Relaxed structures from a DFT study of these cases:
- tetrakis(dimethylamido)hafnium adsorbed on a full inhibitor layer of butylphosphonic acid (bound by BuPO3H2 + OH* → PC4H10O3* + H2O; 3.4 per nm²), less one molecule per cell, on amorphous SiO2 with 4.1 OH per nm²
- the reaction O-H* + Hf(NMe2)4 → O-Hf(NMe2)3* + HNMe2 (Hf(NMe2)4 = tetrakis(dimethylamido)hafnium) at a full inhibitor layer of butylphosphonic acid (bound by BuPO3H2 + OH* → PC4H10O3* + H2O; 3.4 per nm²), less one molecule per cell, on amorphous SiO2 with 4.1 OH per nm²
- the reaction [C4H9O3P]H* + Hf(NMe2)4 → [C4H9O3P]Hf(NMe2)3* + HNMe2 (Hf(NMe2)4 = tetrakis(dimethylamido)hafnium) at a full inhibitor layer of butylphosphonic acid (bound by BuPO3H2 + OH* → PC4H10O3* + H2O; 3.4 per nm²), less one molecule per cell, on amorphous SiO2 with 4.1 OH per nm²
- the reaction O-H* + Hf(NMe2)4 → O-Hf(NMe2)3* + HNMe2 (Hf(NMe2)4 = tetrakis(dimethylamido)hafnium) at a full inhibitor layer of butylphosphonic acid (bound by BuPO3H2 + OH* → PC4H10O3* + H2O; 3.4 per nm²) on amorphous SiO2 with 4.1 OH per nm²
- the reaction [C4H9O3P]H* + Hf(NMe2)4 → [C4H9O3P]Hf(NMe2)3* + HNMe2 (Hf(NMe2)4 = tetrakis(dimethylamido)hafnium) at a full inhibitor layer of butylphosphonic acid (bound by BuPO3H2 + OH* → PC4H10O3* + H2O; 3.4 per nm²) on amorphous SiO2 with 4.1 OH per nm²
- tetrakis(dimethylamido)hafnium adsorbed on a full inhibitor layer of butylphosphonic acid (bound by BuPO3H2 + OH* → PC4H10O3* + H2O; 3.4 per nm²) on amorphous SiO2 with 4.1 OH per nm²

They can include metastable forms and reference structures, such as a clean host or a free molecule. Learned potentials proposed many of the starting structures, and made any amorphous part.

A slab (C28H81HfN4O70P5Si29), relaxed in r2SCAN+rVV10 with the first 34 atoms held:
218
Lattice="12.0481 0 0 -0.1842 12.0409 0 0 0 32.5" pbc="T T F"
H 6.495 8.504 6
H 1.397 2.37 6.221
H 5.891 4.253 6.189
H 11.44 11.547 6.236
O 0.269 11.591 6.618
O 0.771 2.226 6.933
O 8.161 3.645 7.092
H 10.633 4.226 7.212
Si 6.606 3.958 7.436
Si 6.571 8.685 7.449
Si 0.771 0.764 7.654
O 7.192 10.182 7.744
H 2.94 4.14 7.884
Si 9.444 3.98 8.027
O 5.941 2.668 8.148
O 7.549 7.546 8.092
O 5.076 8.57 8.086
O 2.237 0.405 8.21
O 6.488 5.182 8.481
O 9.145 0.083 8.704
O 11.695 0.874 8.784
O 9.067 5.368 8.81
O 3.884 10.753 8.875
O 9.703 2.679 8.951
Si 7.654 6.183 8.968
Si 7.948 10.878 9.001
Si 3.326 0.06 9.347
Si 10.2 1.178 9.301
Si 4.285 9.267 9.312
O 8.806 9.659 9.647
O 2.968 8.441 9.835
O 6.863 11.426 10.101
O 5.329 9.28 10.562
O 2.308 11.819 10.685
Si 2.996 4.301 9.329
O 3 5.895 9.467
O 4.471 1.164 9.662
Si 5.351 2.522 9.661
O 4.363 3.746 9.987
O 1.781 3.61 10.15
O 7.303 6.47 10.511
Si 2.848 7.026 10.578
O 6.509 2.656 10.802
O 10.307 1.088 10.903
Si 9.189 9.483 11.218
O 1.403 6.812 11.284
O 11.71 3.25 11.538
O 10.666 10.038 11.473
O 4.133 7.034 11.578
Si 1.275 3.317 11.665
O 9.013 7.971 11.745
Si 7.094 11.48 11.716
O 9.02 3.166 11.785
Si 10.432 2.347 11.93
Si 4.987 8.386 11.916
Si 7.579 2.45 12.001
Si 7.684 7.06 11.957
Si 1.997 0.313 12.122
O 7.89 0.875 12.064
O 8.171 10.363 12.103
O 1.983 1.946 12.208
O 0.295 11.884 12.29
O 6.421 7.933 12.53
O 1.634 4.586 12.641
Si 1.113 6.125 12.727
Si 11.431 10.652 12.753
O 5.868 11.275 12.762
O 3.994 9.248 12.862
O 8.064 5.864 12.962
O 0.328 9.422 13.217
O 11.613 6.183 13.253
O 2.705 11.605 13.257
O 10.725 1.8 13.402
O 7.019 2.82 13.495
H 5.589 4.367 13.496
O 5.301 5.266 13.729
O 1.852 7.155 13.761
Si 3.337 10.269 13.937
O 10.425 11.253 13.882
Si 1.092 8.506 14.304
Si 5.888 11.352 14.404
Si 10.257 0.695 14.482
Si 8.48 5.563 14.493
H 4.238 7.393 14.65
O 8.699 1.004 14.744
O 9.198 4.143 14.659
Si 7.363 1.905 14.84
Si 11.216 6.546 14.801
O 6.154 0.826 14.903
O 9.598 6.711 14.945
O 2.268 9.461 14.864
O 4.505 10.732 14.938
O 7.098 10.438 14.98
P 5.552 5.562 15.269
O -0.098 7.938 15.264
O 7.135 5.744 15.41
C 4.818 7.175 15.549
H 9.549 3.998 15.595
H 5.622 7.91 15.618
O 11.811 5.373 15.742
H 8.727 8.061 15.717
O 11.124 1.02 15.807
H 1.11 11.461 15.88
O 5.007 4.515 16.147
O 7.322 2.792 16.18
O 7.948 8.436 16.171
P 7.858 10.001 16.303
O 9.182 10.662 16.396
H -0.159 10.393 16.494
H 3.095 6.483 16.646
C 3.896 7.22 16.775
H 3.421 8.208 16.789
C 0.533 11.195 16.771
H 3.348 11.353 17.024
H 4.945 3.147 17.066
O 10.114 4.104 17.089
P 11.752 0.563 17.187
P 11.389 4.863 17.208
H 5.846 9.727 17.531
O 5.272 2.372 17.59
H 9.771 11.545 17.574
P 6.842 2.445 17.686
O 0.568 4.103 17.734
C 6.806 10.222 17.715
H 2.707 0.628 17.831
O 0.478 1.653 17.819
H 0.507 3.056 17.752
H 10.483 6.982 17.767
H 1.71 9.726 17.824
H 6.632 11.299 17.83
H 6.975 4.784 17.94
C 1.475 10.793 17.913
C 2.765 11.607 17.914
H 0.177 6.913 18.034
O 10.584 0.085 18.097
H 5.057 5.996 18.108
C 4.579 6.978 18.117
O 7.421 1.195 18.2
C 11.288 6.364 18.185
H 5.377 7.716 18.265
C 7.274 3.94 18.567
H 8.364 3.963 18.629
H 7.715 8.595 18.823
H 0.961 10.912 18.875
C 7.513 9.664 18.96
H 8.488 10.155 19.063
H 4.513 11.961 19.146
H 2.814 6.275 19.152
C 3.593 11.374 19.165
H 9.723 2.088 19.3
C 3.586 7.041 19.271
H 3.089 8.014 19.318
H 3.864 10.319 19.27
H 2.508 3.533 19.528
C 11.045 6.114 19.672
H 2.254 1.811 19.776
H 10.994 3.224 19.788
H 5.53 3.988 19.841
H 10.123 5.538 19.798
C 6.62 4.029 19.944
H 11.854 5.492 20.072
H 6.718 6.173 20.07
H 10.137 8.025 20.06
H 3.026 11.66 20.055
C 10.203 2.571 20.157
H 4.075 6.869 20.232
H 5.758 9.369 20.172
C 6.73 9.868 20.25
C 2.567 2.73 20.278
H 11.871 7.988 20.326
H 6.524 10.934 20.38
H 6.908 3.159 20.546
C 10.949 7.41 20.466
H 9.44 0.012 20.625
H 3.625 2.617 20.563
H 9.44 3.2 20.652
C 7.008 5.308 20.679
H 8.1 5.352 20.77
N 10.754 1.605 21.077
H 1.423 9.944 21.09
H 11.805 10.528 21.227
H 7.699 8.257 21.334
N 1.721 3.009 21.425
H 1.953 5.111 21.357
C 9.777 0.616 21.48
C 7.494 9.325 21.45
H 8.454 9.834 21.565
C 0.711 10.458 21.758
H 8.884 1.079 21.931
C 10.717 7.156 21.949
H 5.281 5.378 21.985
Hf 0.448 1.561 22.094
C 2.068 4.262 22.051
C 6.371 5.403 22.057
H 9.797 6.587 22.109
N 1.185 11.766 22.138
H 3.229 11.194 22.194
H 10.013 11.973 22.231
H 3.118 4.273 22.388
H 11.54 6.58 22.378
H 6.933 9.458 22.377
H 10.632 8.09 22.507
H 6.651 6.326 22.57
H 0.565 9.799 22.629
H 6.677 4.564 22.686
C 2.468 11.696 22.81
H 1.436 4.447 22.922
H 3.031 0.661 23.03
H 10.34 3.269 23.323
H 2.408 11.147 23.763
N 12.002 2.164 23.975
C 10.883 3.042 24.245
H 11.214 3.996 24.685
H 1.503 1.155 24.973
H 10.172 2.592 24.954
C 0.672 1.832 25.184
H 1.085 2.729 25.671
H 0.022 1.336 25.92

A slab (C28H81HfN4O70P5Si29), relaxed in r2SCAN+rVV10 with the first 34 atoms held:
218
Lattice="12.0481 0 0 -0.1842 12.0409 0 0 0 32.5" pbc="T T F"
H 6.495 8.504 6
H 1.397 2.37 6.221
H 5.891 4.253 6.189
H 11.44 11.547 6.236
O 0.269 11.591 6.618
O 0.771 2.226 6.933
O 8.161 3.645 7.092
H 10.633 4.226 7.212
Si 6.606 3.958 7.436
Si 6.571 8.685 7.449
Si 0.771 0.764 7.654
O 7.192 10.182 7.744
H 2.94 4.14 7.884
Si 9.444 3.98 8.027
O 5.941 2.668 8.148
O 7.549 7.546 8.092
O 5.076 8.57 8.086
O 2.237 0.405 8.21
O 6.488 5.182 8.481
O 9.145 0.083 8.704
O 11.695 0.874 8.784
O 9.067 5.368 8.81
O 3.884 10.753 8.875
O 9.703 2.679 8.951
Si 7.654 6.183 8.968
Si 7.948 10.878 9.001
Si 3.326 0.06 9.347
Si 10.2 1.178 9.301
Si 4.285 9.267 9.312
O 8.806 9.659 9.647
O 2.968 8.441 9.835
O 6.863 11.426 10.101
O 5.329 9.28 10.562
O 2.308 11.819 10.685
Si 2.994 4.301 9.331
O 3.02 5.896 9.465
O 4.476 1.159 9.663
Si 5.351 2.521 9.66
O 4.356 3.737 9.99
O 1.772 3.624 10.154
O 7.305 6.469 10.514
Si 2.857 7.025 10.576
O 6.515 2.665 10.796
O 10.312 1.083 10.902
Si 9.188 9.481 11.217
O 1.412 6.808 11.277
O 10.674 10.019 11.451
O 11.713 3.238 11.569
O 4.131 7.041 11.591
Si 1.277 3.319 11.672
Si 7.094 11.484 11.716
O 9.033 3.16 11.798
O 9.007 7.971 11.751
Si 4.983 8.396 11.923
O 7.897 0.879 12.045
Si 10.439 2.323 11.951
Si 7.588 2.452 11.989
Si 7.676 7.065 11.959
Si 1.998 0.317 12.118
O 8.172 10.367 12.102
O 1.99 1.948 12.205
O 0.3 11.874 12.269
O 6.414 7.936 12.533
O 1.644 4.586 12.647
Si 1.131 6.128 12.723
Si 11.456 10.625 12.723
O 5.869 11.308 12.772
O 4.005 9.26 12.884
O 8.03 5.876 12.983
O 11.628 6.203 13.234
O 0.363 9.397 13.17
O 2.706 11.617 13.253
O 10.725 1.744 13.412
O 7.026 2.808 13.493
H 5.658 4.227 13.745
O 1.878 7.156 13.756
Si 3.335 10.29 13.945
O 10.456 11.201 13.861
O 5.273 5.084 14.003
Si 1.11 8.506 14.29
Si 5.886 11.362 14.416
Si 10.26 0.62 14.486
Si 8.512 5.577 14.493
O 9.254 4.162 14.593
O 8.695 0.947 14.694
H 4.418 7.353 14.735
Si 7.398 1.881 14.816
Si 11.241 6.553 14.784
O 9.626 6.724 14.938
O 2.256 9.486 14.867
O 6.17 0.833 14.951
O 7.072 10.41 14.965
O 4.49 10.772 14.952
O -0.08 7.946 15.253
H 9.63 3.969 15.505
P 5.635 5.494 15.492
O 7.217 5.745 15.48
O 11.849 5.364 15.699
C 4.85 7.096 15.705
H 8.761 8.101 15.746
O 11.101 0.975 15.815
H 5.632 7.828 15.923
O 7.468 2.811 16.136
O 8.008 8.487 16.23
O 9.237 10.743 16.249
H 0.664 11 16.193
P 7.932 10.065 16.263
O 5.235 4.505 16.51
H 3.082 6.248 16.619
H 3.171 8.005 16.671
C 3.761 7.09 16.788
O 10.243 3.953 17.009
H 11.36 10.357 17.121
H 2.924 10.8 17.097
P 11.464 4.796 17.152
C 0.149 11.056 17.158
P 11.662 0.648 17.253
H 5.233 2.99 17.372
O 0.65 1.657 17.617
H 0.644 3.018 17.647
H 5.97 9.801 17.576
P 7.247 2.494 17.688
O 0.671 4.093 17.68
H 10.339 6.784 17.748
C 6.91 10.352 17.693
H 6.684 11.421 17.729
H 2.674 0.307 17.797
O 5.701 2.241 17.817
H 7.495 4.841 17.866
H 0.04 6.957 17.874
C 2.543 11.277 18.006
H 9.551 0.901 18.072
O 8.013 1.3 18.121
C 11.249 6.295 18.119
C 4.289 7.031 18.218
O 10.486 0.58 18.258
H 4.966 6.178 18.323
C 1.14 10.749 18.288
H 4.879 7.932 18.425
H 1.184 9.662 18.426
C 7.651 4.007 18.554
H 8.722 3.957 18.759
H 7.901 8.86 18.897
C 7.664 9.929 18.96
H 8.62 10.463 18.995
H 4.476 11.462 18.969
H 2.597 5.979 19.063
H 2.45 7.741 19.129
C 3.152 6.907 19.225
C 3.496 11.024 19.162
H 0.774 11.159 19.237
H 3.631 9.952 19.339
H 2.639 3.343 19.614
H 5.776 4.258 19.609
C 11.163 6.095 19.629
H 2.111 1.669 19.7
H 10.592 2.526 19.759
C 6.846 4.214 19.839
H 3.833 2.054 19.883
H 10.392 5.355 19.865
H 7.172 6.339 19.854
H 0.061 5.681 19.991
H 9.899 7.796 19.998
C 2.816 2.389 20.136
H 11.614 8.146 20.091
H 3.108 11.464 20.083
H 5.923 9.684 20.203
C 6.89 10.196 20.244
H 3.52 6.906 20.253
H 6.672 11.267 20.316
H 11.995 3.369 20.43
C 10.856 7.399 20.357
H 6.981 3.359 20.511
C 7.273 5.495 20.549
C 11.113 2.78 20.692
H 9.926 0.317 20.842
H 8.339 5.427 20.793
H 1.564 9.549 21.198
H 10.438 3.424 21.285
N 11.501 1.603 21.434
H 7.871 8.659 21.417
C 7.667 9.732 21.469
H 8.629 10.246 21.538
N 2.615 2.516 21.569
H 5.411 5.889 21.584
H 0.024 10.322 21.601
C 10.375 0.749 21.748
H 3.321 4.499 21.713
C 6.472 5.768 21.813
C 10.812 7.223 21.868
H 4.548 3.258 21.994
C 1.03 10.115 21.98
H 3.661 10.521 22.037
C 3.485 3.501 22.155
H 10.052 6.491 22.155
H 11.773 6.867 22.248
Hf 1.237 1.24 22.337
H 9.583 1.296 22.285
H 6.812 6.676 22.315
N 1.72 11.338 22.315
H 10.578 8.161 22.374
H 7.116 9.923 22.392
H 10.5 11.958 22.394
H 6.562 4.941 22.521
H 0.931 9.447 22.85
C 3.066 11.073 22.782
H 3.597 12.009 22.991
H 3.311 3.575 23.231
H 3.068 10.474 23.706
H 11.833 3.392 23.753
N 1.08 1.82 24.276
C 0.268 2.965 24.636
H 2.309 0.36 25.146
H 0.873 3.757 25.104
C 1.711 1.227 25.433
H 11.525 2.695 25.352
H 2.374 1.942 25.943
H 0.969 0.891 26.173

A slab (C28H81HfN4O70P5Si29), relaxed in r2SCAN+rVV10 with the first 34 atoms held:
218
Lattice="12.0481 0 0 -0.1842 12.0409 0 0 0 32.5" pbc="T T F"
H 6.495 8.504 6
H 1.397 2.37 6.221
H 5.891 4.253 6.189
H 11.44 11.547 6.236
O 0.269 11.591 6.618
O 0.771 2.226 6.933
O 8.161 3.645 7.092
H 10.633 4.226 7.212
Si 6.606 3.958 7.436
Si 6.571 8.685 7.449
Si 0.771 0.764 7.654
O 7.192 10.182 7.744
H 2.94 4.14 7.884
Si 9.444 3.98 8.027
O 5.941 2.668 8.148
O 7.549 7.546 8.092
O 5.076 8.57 8.086
O 2.237 0.405 8.21
O 6.488 5.182 8.481
O 9.145 0.083 8.704
O 11.695 0.874 8.784
O 9.067 5.368 8.81
O 3.884 10.753 8.875
O 9.703 2.679 8.951
Si 7.654 6.183 8.968
Si 7.948 10.878 9.001
Si 3.326 0.06 9.347
Si 10.2 1.178 9.301
Si 4.285 9.267 9.312
O 8.806 9.659 9.647
O 2.968 8.441 9.835
O 6.863 11.426 10.101
O 5.329 9.28 10.562
O 2.308 11.819 10.685
Si 2.997 4.303 9.334
O 3.012 5.898 9.474
O 4.475 1.161 9.662
Si 5.353 2.519 9.661
O 4.364 3.741 9.989
O 1.778 3.623 10.16
O 7.304 6.466 10.514
Si 2.849 7.029 10.583
O 6.518 2.65 10.801
O 10.313 1.076 10.902
Si 9.187 9.479 11.217
O 1.401 6.82 11.282
O 10.674 10.015 11.444
O 11.711 3.233 11.558
O 4.123 7.044 11.598
Si 1.273 3.323 11.675
O 9.012 7.967 11.744
Si 7.092 11.48 11.713
O 9.038 3.151 11.793
Si 4.983 8.395 11.925
Si 10.444 2.317 11.951
Si 7.597 2.437 11.988
Si 7.681 7.063 11.958
Si 1.994 0.319 12.117
O 7.913 0.866 12.055
O 8.161 10.355 12.1
O 1.987 1.951 12.209
O 0.294 11.879 12.26
O 6.415 7.93 12.53
O 1.611 4.598 12.65
Si 1.1 6.142 12.726
Si 11.456 10.625 12.714
O 5.849 11.325 12.75
O 4.009 9.263 12.886
O 8.056 5.878 12.977
O 11.594 6.245 13.231
O 0.375 9.408 13.167
O 2.694 11.611 13.255
O 10.737 1.746 13.416
O 7.046 2.792 13.496
H 5.739 4.178 13.648
O 1.854 7.157 13.768
O 10.445 11.193 13.844
O 5.328 5.032 13.877
Si 3.331 10.288 13.949
Si 1.102 8.516 14.298
Si 5.881 11.359 14.394
Si 10.284 0.612 14.484
Si 8.519 5.566 14.49
O 9.284 4.163 14.568
O 8.726 0.948 14.73
H 4.132 7.118 14.687
Si 7.419 1.872 14.826
Si 11.219 6.584 14.792
O 2.262 9.479 14.879
O 7.069 10.378 14.889
O 4.486 10.785 14.949
O 6.197 0.818 14.956
O 9.605 6.724 14.981
O -0.1 7.975 15.258
P 5.615 5.449 15.378
O 7.2 5.698 15.448
H 5.589 7.823 15.404
H 9.693 3.934 15.459
C 4.825 7.051 15.53
O 11.881 5.404 15.672
O 11.161 0.898 15.809
H 8.624 8.047 15.889
O 7.484 2.821 16.129
P 7.859 10.052 16.241
O 9.206 10.637 16.232
O 7.846 8.47 16.296
O 5.167 4.463 16.38
H 0.955 11.007 16.374
H 11.393 10.287 16.543
C 4.064 7.226 16.85
H 3.538 8.187 16.802
O 10.398 3.784 16.9
H 3.298 6.446 16.928
P 11.648 4.589 17.023
C 0.108 10.877 17.054
O 0.906 3.808 17.21
P 11.657 0.471 17.25
H 0.793 2.771 17.405
H 5.282 3.058 17.377
H 5.807 10.014 17.424
H 6.592 11.596 17.478
C 6.769 10.52 17.569
H 2.677 11.999 17.59
O 0.659 1.43 17.7
P 7.305 2.578 17.699
H 7.358 4.934 17.806
H 3.281 10.347 17.78
O 5.76 2.346 17.876
H 5.75 7.925 17.996
H 0.929 9.171 18.019
H 9.576 0.857 18.088
H 10.731 6.507 18.088
C 4.942 7.193 18.096
O 10.447 0.368 18.207
O 8.08 1.41 18.179
H 5.421 6.212 18.17
H 0.447 6.466 18.162
C 11.592 5.858 18.292
C 0.562 10.159 18.33
C 2.893 11.218 18.321
H 8.822 4.191 18.441
C 7.731 4.139 18.455
C 7.362 10.221 18.948
H 7.559 9.146 19.042
H 11.738 9.978 18.967
H 8.326 10.731 19.037
H 3.691 11.595 18.964
C 1.657 10.858 19.136
H 3.642 8.434 19.318
H 2.715 3.895 19.356
C 4.138 7.459 19.359
H 3.363 6.699 19.487
H 1.879 2.366 19.639
H 1.258 11.765 19.603
C 11.511 5.282 19.707
H 3.642 2.444 19.776
H 6.08 4.242 19.848
H 10.614 4.662 19.785
H 7.258 6.448 19.847
C 7.173 4.299 19.871
H 0.312 4.614 19.884
H 10.529 2.514 19.962
C 2.708 2.99 19.986
H 1.937 10.191 19.959
H 5.464 10.176 19.959
H 6.252 11.748 19.96
H 1.03 7.644 20.059
C 6.435 10.673 20.07
H 11.822 1.377 20.327
H 4.768 7.443 20.252
H 7.515 3.473 20.506
C 7.604 5.627 20.487
H 8.698 5.684 20.487
H 10.677 7.071 20.581
C 10.94 1.867 20.753
C 11.48 6.355 20.795
H 10.192 1.081 20.941
C 0.754 7.092 20.961
H 1.562 6.388 21.18
H 3.76 5.062 21.288
N 2.582 3.306 21.395
C 7.013 10.376 21.446
H 7.181 9.303 21.575
H 7.973 10.88 21.583
H 4.653 3.597 21.718
H 11.213 5.871 21.74
C 3.688 4.115 21.85
H 0.706 7.815 21.779
H 2.922 11.339 21.794
H 9.658 3.956 21.86
H 5.99 5.825 21.924
C 7.082 5.817 21.904
N 11.274 2.595 21.958
H 0.523 10.764 22
H 6.343 10.706 22.242
H 7.433 6.757 22.336
H 3.687 0.806 22.519
C 10.119 3.226 22.546
Hf 1.16 2.466 22.605
H 7.417 5.006 22.556
C 2.794 12.025 22.647
N 1.622 0.488 22.733
H 9.337 2.491 22.796
H 3.587 4.362 22.91
C 0.472 11.457 22.855
H 11.504 11.858 22.9
H 0.836 5.064 23.338
H 10.387 3.754 23.465
H 3.078 11.469 23.554
H 0.64 10.86 23.765
N 1.322 3.326 24.425
C 1.064 4.75 24.368
H 1.933 5.343 24.694
H 0.206 5.045 24.992
H 1.85 1.793 25.738
C 1.665 2.869 25.749
H 2.569 3.367 26.131
H 0.858 3.068 26.471

A slab (C20H57O70P5Si29), relaxed in r2SCAN+rVV10 with the first 34 atoms held:
181
Lattice="12.0481 0 0 -0.1842 12.0409 0 0 0 30" pbc="T T F"
H 6.495 8.504 6
H 1.397 2.37 6.221
H 5.891 4.253 6.189
H 11.44 11.547 6.236
O 0.269 11.591 6.618
O 0.771 2.226 6.933
O 8.161 3.645 7.092
H 10.633 4.226 7.212
Si 6.606 3.958 7.436
Si 6.571 8.685 7.449
Si 0.771 0.764 7.654
O 7.192 10.182 7.744
H 2.94 4.14 7.884
Si 9.444 3.98 8.027
O 5.941 2.668 8.148
O 7.549 7.546 8.092
O 5.076 8.57 8.086
O 2.237 0.405 8.21
O 6.488 5.182 8.481
O 9.145 0.083 8.704
O 11.695 0.874 8.784
O 9.067 5.368 8.81
O 3.884 10.753 8.875
O 9.703 2.679 8.951
Si 7.654 6.183 8.968
Si 7.948 10.878 9.001
Si 3.326 0.06 9.346
Si 10.2 1.178 9.301
Si 4.285 9.267 9.312
O 8.806 9.659 9.647
O 2.968 8.441 9.835
O 6.863 11.426 10.101
O 5.329 9.28 10.562
O 2.308 11.819 10.685
Si 2.994 4.304 9.333
O 3.005 5.898 9.475
O 4.474 1.163 9.662
Si 5.351 2.522 9.659
O 4.362 3.744 9.986
O 1.779 3.621 10.161
O 7.308 6.465 10.515
Si 2.849 7.029 10.585
O 6.519 2.662 10.792
O 10.316 1.08 10.901
Si 9.189 9.484 11.217
O 1.405 6.818 11.295
O 10.674 10.02 11.456
O 11.715 3.24 11.561
O 4.127 7.043 11.595
Si 1.277 3.322 11.677
O 9.011 7.973 11.744
Si 7.094 11.485 11.712
O 9.041 3.158 11.79
Si 10.446 2.323 11.947
Si 4.985 8.395 11.925
O 7.907 0.876 12.041
Si 7.597 2.447 11.978
Si 7.685 7.064 11.959
Si 1.997 0.316 12.119
O 8.168 10.365 12.101
O 1.987 1.948 12.21
O 0.298 11.873 12.272
O 6.417 7.931 12.53
O 1.626 4.593 12.654
Si 1.113 6.136 12.74
Si 11.457 10.623 12.729
O 5.855 11.322 12.75
O 4.01 9.26 12.888
O 8.065 5.886 12.983
O 0.368 9.4 13.18
O 11.613 6.221 13.263
O 2.703 11.611 13.254
O 10.741 1.746 13.41
O 7.042 2.804 13.483
H 5.738 4.193 13.644
O 1.866 7.158 13.777
O 5.336 5.05 13.879
Si 3.337 10.287 13.95
O 10.455 11.194 13.87
Si 1.107 8.514 14.308
Si 5.884 11.365 14.393
Si 10.274 0.622 14.481
Si 8.528 5.573 14.497
O 9.287 4.167 14.58
O 8.709 0.942 14.687
H 4.189 7.151 14.677
Si 7.412 1.876 14.806
Si 11.234 6.573 14.82
O 6.183 0.831 14.939
O 2.264 9.485 14.881
O 7.084 10.405 14.903
O 4.495 10.779 14.948
O 9.618 6.726 14.988
O -0.087 7.97 15.275
P 5.626 5.449 15.385
H 9.685 3.944 15.478
O 7.208 5.709 15.454
H 5.59 7.823 15.523
C 4.823 7.044 15.561
O 11.877 5.405 15.73
O 11.112 0.942 15.82
H 8.673 8.093 15.854
O 7.491 2.811 16.119
O 7.895 8.494 16.28
P 7.848 10.076 16.267
O 9.165 10.725 16.323
H 0.886 11.014 16.337
O 5.186 4.447 16.374
H 11.318 10.355 16.635
H 3.228 6.348 16.833
C 3.971 7.153 16.83
H 3.419 8.097 16.777
O 10.354 3.81 16.933
P 11.585 4.637 17.104
C 0.08 10.94 17.073
P 11.693 0.565 17.238
H 5.254 2.975 17.321
H 2.744 11.896 17.349
O 0.835 3.9 17.428
H 5.775 9.907 17.397
H 0.788 2.814 17.482
H 6.491 11.518 17.534
O 0.77 1.489 17.569
C 6.709 10.448 17.583
P 7.275 2.504 17.672
H 3.285 10.247 17.686
O 5.727 2.253 17.804
H 7.309 4.851 17.855
H 9.613 0.892 18.088
O 8.047 1.323 18.122
H 10.524 6.538 18.057
C 4.764 7.107 18.131
H 5.541 7.879 18.116
H 0.9 9.255 18.072
C 2.963 11.186 18.148
H 5.28 6.146 18.201
H 0.235 6.614 18.185
O 10.553 0.601 18.285
C 11.418 5.955 18.312
C 0.588 10.27 18.353
C 7.661 4.041 18.497
H 8.749 4.102 18.531
H 3.807 11.592 18.708
H 7.561 9.041 18.983
C 7.3 10.105 18.951
H 11.8 10.156 19.05
C 1.754 10.971 19.05
H 8.229 10.667 19.085
C 3.866 7.29 19.346
H 3.325 8.24 19.297
H 3.124 6.489 19.402
H 1.422 11.936 19.441
C 11.328 5.438 19.749
H 5.945 4.054 19.809
H 10.498 4.728 19.823
C 7.033 4.149 19.887
H 7.06 6.297 19.907
H 5.394 9.893 19.926
H 2.041 10.366 19.917
H 0.188 4.873 19.982
H 0.632 7.906 20.018
C 6.338 10.427 20.087
H 6.101 11.495 20.056
H 4.438 7.282 20.277
H 7.372 3.319 20.517
H 10.288 7.18 20.471
C 7.378 5.474 20.558
H 8.465 5.561 20.649
C 11.14 6.56 20.772
C 0.328 7.433 20.953
H 1.173 6.845 21.317
C 6.921 10.056 21.443
H 7.157 8.989 21.484
H 7.845 10.607 21.628
H 10.87 6.115 21.734
H 0.144 8.231 21.674
H 5.644 5.566 21.857
C 6.733 5.619 21.929
H 6.229 10.277 22.257
H 6.991 6.571 22.396
H 7.058 4.821 22.6
